Relaxed structures: amorphous Hf32Te68 oxide

A learned potential made each cell by melting and quenching, and DFT then relaxed it at 0 K.

A cell of the glass, with its volume free (Hf11O68Te23), relaxed in r2SCAN+rVV10:
102
Lattice="11.6545 0 0 0 11.6545 0 0 0 11.6545" pbc="T T T"
O 1.83 0.889 0.124
Te 11.42 1.114 0.08
Hf 11.475 4.55 0.133
O 9.252 5.007 0.223
O 7.729 7.143 0.23
Te 5.882 7.429 0.205
O 4.681 3.709 0.593
O 10.208 8.047 0.695
O 1.789 4.264 0.769
O 8.998 0.561 1.068
O 11.017 2.648 1.158
Te 3.441 4.989 1.334
Te 2.19 9.822 1.427
O 5.826 8.782 1.452
Hf 9.158 6.631 1.691
O 3.587 11.033 1.669
O 11.041 5.584 1.82
Te 8.813 1.978 2.228
O 2.887 8.369 2.385
O 5.719 5.5 2.453
O 8.333 9.986 2.582
Te 4.442 0.749 2.813
O 3.487 3.573 2.773
O 7.129 1.518 2.942
Te 10.207 10.066 2.891
O 7.609 7.356 3.037
O 1.14 10.461 3.006
O 8.996 5.144 3.201
O 10.296 7.939 3.188
Hf 6.614 9.346 3.248
O 9.847 0.931 3.48
O 5.454 10.944 3.472
Te 10.718 4.529 3.663
O 2.891 0.782 3.883
O 2.675 5.873 3.884
Te 6.383 6.22 3.994
O 5.226 7.786 4.069
Hf 3.066 7.887 4.383
Te 2.958 4.123 4.517
O 5.087 1.769 4.62
Te 6.717 2.691 4.659
O 1.035 7.975 4.725
Hf 1.649 11.134 4.832
O 9.854 3.335 4.909
O 10.956 5.908 4.989
O 3.102 9.788 4.962
Te 10.883 7.885 5.056
O 7.479 9.335 5.125
O 4.577 4.521 5.334
O 7.799 1.365 5.542
Hf 10.068 1.418 5.481
O 0.487 1.19 5.562
O 3.572 7.278 6.3
Te 4.666 11.122 6.3
O 9.716 11.246 6.424
O 2.888 0.232 6.536
O 0.575 10.205 6.481
O 6.474 3.255 6.556
Te 7.566 9.435 6.987
O 2.991 3.179 7.057
O 6.452 7.817 7.094
Te 1.002 5.262 7.247
Hf 1.697 1.698 7.3
O 9.465 2.109 7.307
O 5.622 0.656 7.37
O 9.152 8.613 7.37
Hf 4.801 3.853 7.601
O 4.514 9.762 7.614
Hf 7.446 1.718 7.683
O 0.37 3.437 7.7
O 11.429 6.508 7.725
Te 10.935 10.673 7.743
O 5.232 5.731 7.799
Te 4.668 7.551 7.789
O 11.614 0.79 8.21
O 2.074 5.446 8.833
O 6.083 2.676 8.86
O 7.809 0.281 8.976
Hf 10.476 2.635 8.968
O 2.476 1.242 9.081
O 8.507 3.341 9.179
O 4.252 3.904 9.653
O 10.541 4.481 9.888
Te 1.875 7.037 10.041
Te 8.558 5.048 10.051
O 5.953 8.609 10.263
O 0.121 9.172 10.277
O 9.899 1.3 10.425
Te 4.944 10.328 10.388
O 0.37 2.556 10.515
Te 10.069 8.53 10.532
Te 2.662 2.227 10.659
Te 5.658 3.079 10.676
O 6.71 4.697 10.733
O 9.168 10.163 10.81
Hf 8.04 0.19 10.915
O 4.49 1.488 10.87
O 0.451 6.327 10.983
O 3.232 6.417 11.135
O 3.601 9.413 11.31
O 7.054 2.074 11.418
O 6.295 10.974 11.516

A cell of the glass, with its volume free (Hf11O68Te23), relaxed in r2SCAN+rVV10:
102
Lattice="11.6735 0 0 0 11.6735 0 0 0 11.6735" pbc="T T T"
O 0.756 1.509 0.412
Hf 2.314 4.822 0.4
O 1.588 6.95 0.385
Te 10.914 2.915 0.681
O 0.284 4.542 0.743
O 9.776 11.266 0.671
O 8.863 4.025 0.755
O 10.699 7.079 0.758
O 3.969 6.23 0.893
O 3.729 9.151 0.899
Te 5.672 9.738 1.241
O 6.842 5.997 1.441
Te 0.592 11.618 1.465
Te 7.481 3.055 1.736
O 3.211 3.605 1.668
O 8.715 1.728 2.138
O 7.335 10.743 2.26
O 2.275 0.098 2.383
Hf 11.66 6.289 2.412
O 4.842 10.989 2.365
O 5.765 8.354 2.456
O 1.864 5.517 2.595
O 11.141 0.719 2.737
Hf 9.193 11.495 2.723
O 5.198 4.524 3.004
Hf 5.815 6.484 3.142
O 0.818 8.086 3.073
O 10.337 9.851 3.051
O 10.622 4.724 3.192
O 6.259 1.807 3.295
Te 3.287 4.439 3.392
O 7.741 3.88 3.461
Te 2.884 10.315 3.597
O 10.325 7.204 3.891
Hf 6.167 11.416 3.952
O 3.978 6.337 4.155
Te 11.335 8.935 4.317
O 0.749 3.178 4.417
Te 10.553 3.277 4.39
O 7.286 6.581 4.404
O 1.175 10.47 4.426
O 8.307 0.065 4.548
O 3.93 11.535 4.628
Te 6.468 2.959 4.801
O 6.08 9.726 4.869
Te 8.856 6.855 5.45
O 8.668 8.707 5.468
O 6.079 1.005 5.701
O 8.141 2.602 5.699
O 1.982 5.293 5.669
O 3.015 8.752 5.722
O 3.489 2.465 6.04
O 10.254 4.183 6.036
Hf 3.311 6.72 6.101
Hf 1.795 3.371 6.161
Hf 8.389 0.589 6.532
O 5.335 7.34 6.46
Hf 4.151 0.665 6.599
Hf 6.771 9.083 6.571
O 0.498 1.895 6.715
O 10.391 11.406 6.83
O 6.986 4.723 6.935
Te 1.87 9.548 7.093
O 2.433 11.39 7.117
O 7.695 7.238 7.204
O 5.055 10.517 7.233
O 10.77 7.591 7.314
O 7.742 10.644 7.28
O 4.23 5.377 7.44
Hf 8.661 3.682 7.542
O 1.783 7.205 7.499
O 9.72 1.927 7.777
Te 6.077 6.177 7.812
Te 0.206 6.175 7.862
Te 11.309 0.915 8.01
O 7.295 1.873 7.98
O 1.867 3.932 8.164
O 9.791 5.164 8.449
O 4.642 1.277 8.48
O 3.071 9.16 8.527
Te 10.05 9.329 8.467
O 6.088 8.705 8.645
O 0.142 9.774 8.844
Te 4.843 10.028 9.042
Te 3.41 3.987 9.215
Te 6.275 1.599 9.534
O 9.604 11.075 9.54
O 8.046 3.816 9.573
O 6.418 11.379 9.635
O 0.279 6.542 9.785
O 9.907 8.301 10.124
O 3.215 5.628 10.178
Te 9.331 4.955 10.378
O 10.624 3.085 10.528
O 7.822 6.309 10.57
O 2.47 3.306 10.725
O 7.976 1.209 10.941
Te 8.431 11.063 11.026
O 5.54 7.626 11.128
Te 11.643 7.971 11.08
Te 6.176 5.857 11.386
Te 3.444 7.659 11.386

A cell of the glass, with its volume free (Hf11O68Te23), relaxed in r2SCAN+rVV10:
102
Lattice="11.7788 0 0 0 11.7788 0 0 0 11.7788" pbc="T T T"
Te 2.938 4.489 0.142
Te 0.201 6.703 0.373
O 0.366 1.228 0.619
O 9.034 8.429 0.821
O 1.448 10.5 0.992
O 6 0.511 1.062
O 2.47 7.956 1.122
O 4.295 5.18 1.197
O 8.12 1.796 1.312
O 9.946 3.832 1.265
Te 7.18 9.686 1.395
O 2.377 3.248 1.492
Te 4.314 11.629 1.554
O 5.199 9.89 1.748
Hf 0.266 3.121 1.758
Te 8.124 4.114 2.019
O 11.346 7.449 1.998
Te 11.672 11.75 2.032
O 0.437 5.096 2.152
O 5.596 2.917 2.279
O 7.155 8.167 2.556
O 11.013 1.709 2.81
O 8.582 5.79 2.767
Hf 9.417 7.635 2.79
Te 3.128 8.703 2.786
Hf 6.784 1.434 2.964
Hf 4.412 4.251 3.02
O 9.531 9.612 3.03
O 4.487 7.506 3.23
O 1.25 0.243 3.287
O 4.898 0.397 3.361
O 7.906 11.612 3.445
O 8.051 3.084 3.559
Hf 0.696 6.29 3.757
O 2.647 5.16 3.907
O 5.815 5.265 3.923
O 1.824 7.91 3.885
O 0.854 3.073 4.055
Hf 6.309 7.161 4.226
O 3.666 2.843 4.391
O 10.644 6.925 4.369
O 10.65 11.501 4.357
Te 9.058 10.566 4.595
O 8.37 7.831 4.68
Hf 0.075 1.276 4.817
O 3.264 10.693 4.819
O 6.176 1.675 4.993
Hf 3.978 0.882 5.194
Te 2.063 3.944 5.276
O 10.006 2.277 5.47
O 0.713 5.358 5.536
O 5.573 8.419 5.602
O 10.591 9.19 5.735
O 1.977 1.164 5.899
Te 9.731 7.608 6.049
Te 6.348 3.181 6.125
O 6.987 6.374 6.249
Te 3.493 9.901 6.544
O 11.427 0.813 6.819
O 4.505 11.5 6.837
O 4.793 2.4 6.929
O 8.769 0 6.963
Te 9.621 1.734 7.21
O 7.704 2.501 7.21
O 1.789 10.386 7.206
O 4.528 6.4 7.28
Te 6.053 7.569 7.321
O 8.436 8.947 7.259
Hf 1.291 0.394 7.847
O 3.025 4.326 8.224
Te 2.961 6.183 8.497
Te 8.533 10.374 8.49
O 2.553 1.627 8.632
Hf 4.209 2.599 8.916
O 5.836 3.963 8.939
O 3.836 9.934 8.861
O 10.335 10.901 8.894
O 10.646 4.19 9.095
O 6.805 6.596 9.217
O 11.748 1.32 9.388
O 5.183 0.896 9.498
Te 0.677 3.818 9.452
O 1.146 5.635 9.624
Te 5.152 10.817 9.821
O 9.052 8.871 9.869
O 3.997 6.179 10.056
O 0.958 10.852 10.059
Te 6.101 5.211 10.284
Te 11.098 0.017 10.525
O 9.365 2.084 10.713
O 7.94 4.564 10.678
O 3.886 3.245 10.876
Hf 9.802 4.08 10.949
Te 8.318 7.635 11.023
O 8.078 11.475 11.052
Te 7.609 1.467 11.295
O 0.166 8.467 11.272
Te 1.855 9.449 11.302
O 4.005 10.977 11.328
O 0.165 3.732 11.357
O 10.29 6.174 11.426
O 6.699 8.685 11.558

A cell of the glass, with its volume free (Hf10O66Te23), relaxed in r2SCAN+rVV10:
99
Lattice="11.4984 0 0 0 11.4984 0 0 0 11.4984" pbc="T T T"
O 7.206 9.42 0.104
O 5.563 2.101 0.219
O 0.26 2.852 0.277
Te 7.773 5.36 0.5
O 2.603 9.376 0.482
Te 1.823 6.092 0.669
O 3.612 6.26 0.906
Te 6.231 10.837 0.946
O 7.64 0.621 1.082
Te 0.813 9.402 1.133
O 2.868 2.857 1.248
Te 4.592 3.571 1.37
O 7.349 3.728 1.407
O 6.372 6.279 1.418
O 1.663 0.508 1.575
O 1.171 7.559 1.744
O 9.58 9.17 2.067
O 9.808 2.6 2.237
Te 0.203 3.057 2.288
O 0.006 4.954 2.357
O 7.066 10.234 2.728
O 5.111 2.278 2.763
Te 8.907 10.691 2.932
Te 5.16 6.522 3.009
O 4.279 4.795 3.056
O 1.567 9.857 3.298
Te 1.857 0.194 3.438
Te 8.504 3.109 3.594
O 0.086 0.793 3.844
O 9.139 4.821 3.911
O 6.542 5.816 4.08
O 11.484 3.435 4.428
Hf 11.058 5.499 4.37
O 10.928 7.513 4.427
Te 5.465 1.808 4.595
O 8.96 9.931 4.635
Te 2.442 3.751 5.019
O 1.564 5.59 5.049
O 4.399 6.748 4.959
O 9.294 2.232 5.066
O 3.765 2.091 5.276
O 6.224 3.36 5.361
Te 11.494 8.812 5.65
Hf 11.257 1.747 5.787
Hf 5.73 5.398 5.936
O 4.003 11.13 5.881
O 1.349 0.334 5.951
O 7.133 0.24 6.077
O 3.693 4.626 6.162
O 10.475 5.353 6.343
Te 4.871 9.479 6.284
O 1.474 2.916 6.403
Hf 2.853 6.68 6.36
O 3.204 8.691 6.426
O 7.549 6.297 6.571
Hf 8.706 10.496 6.556
O 10.185 0.238 6.67
O 0.959 7.609 6.697
O 9.992 8.777 6.833
Te 2.766 0.61 7.15
Te 9.206 4.175 7.066
O 4.794 6.709 7.418
O 7.454 8.925 7.376
O 10.47 2.824 7.591
Te 7.202 1.438 7.699
O 5.329 1.267 7.897
Te 8.388 7.353 7.909
O 6.05 4.562 7.954
O 2.24 5.847 8.132
O 5.095 9.888 8.095
O 2.216 10.717 8.228
O 7.828 11.269 8.461
O 9.422 4.787 8.82
Te 0.729 6.421 9.022
Te 5.381 5.835 9.138
O 6.783 7.243 9.205
Hf 6.661 9.613 9.443
O 0.433 1.63 9.565
O 6.906 2.211 9.577
O 8.706 8.936 9.557
Te 10.713 11.481 9.828
Hf 4.885 1.465 9.925
Hf 10.619 3.29 9.894
O 0.48 4.801 9.92
O 3.212 2.475 10.088
Te 3.142 9.656 10.096
O 9.529 1.458 10.331
O 1.894 7.046 10.441
O 4.869 9.024 10.486
O 6.139 11.337 10.468
O 3.457 0.009 10.571
O 6.657 4.863 10.568
O 0.734 11.139 10.951
O 11.238 8.467 11.114
Hf 1.846 1.523 11.215
O 9.124 3.761 11.164
Hf 7.755 2.253 11.365
O 9.674 10.615 11.353
Te 9.297 8.738 11.451

A cell of the glass, with its volume free (Hf11O68Te23), relaxed in r2SCAN+rVV10:
102
Lattice="11.6362 0 0 0 11.6362 0 0 0 11.6362" pbc="T T T"
Te 1.53 9.021 0.046
O 2.204 0.781 0.194
O 11.557 5.482 0.445
O 11.447 1.322 0.839
O 8.981 4.566 0.758
O 5.962 8.432 0.927
O 4.624 2.3 0.958
O 3.166 9.267 0.957
Te 6.017 1.016 1.122
O 8.353 1.94 1.155
O 2.291 5.716 1.269
O 8.235 7.291 1.366
O 0.656 8.124 1.458
O 5.119 11.083 1.654
Te 1.296 0.76 1.845
Te 9.563 3.115 1.869
Te 3.975 5.017 1.97
O 6.202 5.18 2.297
Te 9.404 8.453 2.315
O 1.929 2.397 2.445
Hf 0.559 6.32 2.379
O 4.332 6.784 2.648
Hf 6.45 7.341 2.684
O 6.249 1.639 2.953
O 10.402 7.068 3.132
O 0.338 4.464 3.264
O 8.718 3.945 3.375
O 7.946 8.769 3.448
O 3.339 4.689 3.708
O 1.634 6.909 4.016
O 8.732 1.199 4.094
O 11.499 1.801 4.075
Te 6.915 4.354 4.069
O 7.487 6.214 4.112
Te 6.988 0.37 4.262
Te 1.261 3.253 4.336
O 5.528 8.01 4.391
O 10.628 10.788 4.402
Hf 3.824 6.578 4.757
Te 10.319 0.726 5.221
O 3.104 8.649 5.154
O 5.384 5.425 5.319
O 6.144 1.585 5.473
Te 9.937 5.606 5.814
Te 1.276 7.887 5.81
O 0.348 3.941 5.917
O 7.918 4.643 5.86
Te 4.872 9.305 5.906
O 7.655 11.411 6.135
Hf 6.811 6.725 6.188
O 8.91 7.127 6.276
O 2.363 6.367 6.355
O 11.567 6.474 6.645
O 4.791 7.499 6.614
O 6.818 8.837 6.721
O 2.942 3.93 6.876
Te 8.55 9.701 7.034
O 0.827 0.289 7.191
Te 6.657 1.223 7.418
O 8.296 2.113 7.367
O 9.829 4.774 7.542
Te 2.218 1.714 7.647
O 6.034 3.166 7.618
Hf 1.134 4.903 7.574
O 4.155 9.803 7.67
O 10.735 9.915 7.657
O 1.727 8.523 7.781
Hf 7.893 4.12 7.879
O 6.847 5.83 7.921
Te 4.333 4.356 8.189
O 0.931 2.909 8.37
O 8.032 11.01 8.43
Te 3.437 8.345 8.737
O 8.604 8.572 8.658
Te 0.454 10.71 8.688
O 3.791 2.582 8.781
Te 10.361 7.862 9.031
O 2.71 5.224 9.088
O 2.166 0.948 9.416
O 0.184 5.356 9.44
O 11.09 0.388 9.611
O 7.239 1.373 9.89
O 8.048 4.304 9.945
O 3.11 9.698 10.034
O 5.406 8.531 10.109
O 5.119 3.802 10.349
O 9.444 6.763 10.261
O 10.9 9.126 10.286
Te 8.297 11.561 10.295
Hf 0.48 1.887 10.545
O 10.59 3.042 10.486
Hf 10.127 4.936 10.738
O 1.927 7.423 10.705
O 4.713 0.282 10.786
Hf 3.669 1.975 10.785
Hf 1.638 5.358 10.879
O 2.006 3.323 11.025
Te 6.991 7.94 11.001
O 7.055 10.352 11.108
O 6.258 6.087 11.216
Te 6.724 4.235 11.332
Hf 4.71 10.02 11.494

A cell of the glass, with its volume free (Hf11O68Te23), relaxed in r2SCAN+rVV10:
102
Lattice="11.5485 0 0 0 11.5485 0 0 0 11.5485" pbc="T T T"
O 6.018 2.631 0.02
O 7.954 8.29 0.042
Te 4.086 2.433 0.129
Te 9.275 3.479 0.098
Hf 4.291 10.281 0.059
O 7.968 4.872 0.297
O 7.9 0.469 0.673
O 4.514 4.52 0.741
Te 9.413 10.856 0.716
O 2.912 8.66 0.835
Hf 4.128 6.617 0.86
Te 1.012 8.707 0.881
O 10.584 0.801 0.999
O 0.453 3.979 1.313
O 2.251 5.79 1.423
O 6.11 6.284 1.403
Te 1.059 0.711 1.486
Hf 8.156 6.789 1.467
Hf 6.382 4.158 1.624
O 3.095 11.238 1.565
O 10.085 6.58 1.663
O 5.548 10.992 1.843
O 7.968 2.733 1.879
O 0.594 10.315 1.858
Hf 0.183 5.676 2.299
O 5.474 2.364 2.505
O 8.731 10.747 2.523
Hf 7.165 0.93 2.562
O 0.928 7.766 2.738
O 7.926 5.261 2.907
O 4.051 7.101 2.909
O 7.904 8.013 3.015
Te 4.224 11.031 3.243
O 5.526 4.603 3.525
O 3.331 1.13 3.659
O 3.024 3.736 3.813
O 10.536 4.77 3.793
O 5.749 0.409 4.148
Te 8.777 4.032 4.146
Te 5.305 6.376 4.112
O 8.206 1.069 4.218
Te 4.473 2.625 4.242
O 1.325 5.748 4.166
Te 8.812 9.115 4.21
Te 1.541 7.581 4.684
O 7.179 9.839 4.734
Te 10.223 0.939 4.926
O 11.282 7.573 5.157
O 4.03 5.93 5.408
O 9.843 2.636 5.576
Hf 2.388 4.532 5.654
O 8.877 5.135 5.665
Hf 7.027 0.029 5.837
O 8.75 7.903 5.765
Hf 10.92 5.625 5.887
O 9.227 11.167 5.895
O 3.068 2.602 6.06
O 0.523 4.097 6.178
O 6.952 2.07 6.275
Te 4.809 8.891 6.339
O 0.073 0.824 6.377
O 1.675 6.475 6.518
O 5.108 10.728 6.478
O 6.322 8.299 7.285
Te 8.01 7.171 7.361
O 3.396 8.549 7.52
O 10.162 6.095 7.697
O 7.455 10.925 7.714
Te 7.746 2.819 7.796
O 2.992 4.423 7.76
O 6.25 4.315 7.865
O 9.265 1.316 7.958
Te 11.513 1.848 8.013
Te 3.551 2.577 7.962
Te 9.261 10.921 8.3
O 1.939 1.674 8.358
Hf 2.607 6.599 8.438
O 4.645 6.443 8.459
O 8.714 8.387 8.564
O 6.532 1.776 8.782
O 0.874 5.475 9.026
O 11.343 0.351 9.091
Te 1.605 9.982 9.148
O 1.402 8.091 9.169
Te 5.645 5.21 9.428
Te 10.781 6.208 9.607
O 7.068 6.438 9.643
O 3.302 10.139 9.905
O 3.703 3.179 9.989
O 10.04 4.485 10.017
O 8.597 11.193 10.075
Te 6.712 8.582 10.209
O 8.35 2.464 10.419
Hf 6.794 0.896 10.521
O 3.048 6.173 10.565
O 0.77 10.046 10.845
O 6.196 10.419 10.798
O 4.67 0.708 10.896
O 5.117 8.232 11.342
O 1.624 1.21 11.393
Te 1.695 4.794 11.407
O 0.314 6.106 11.44
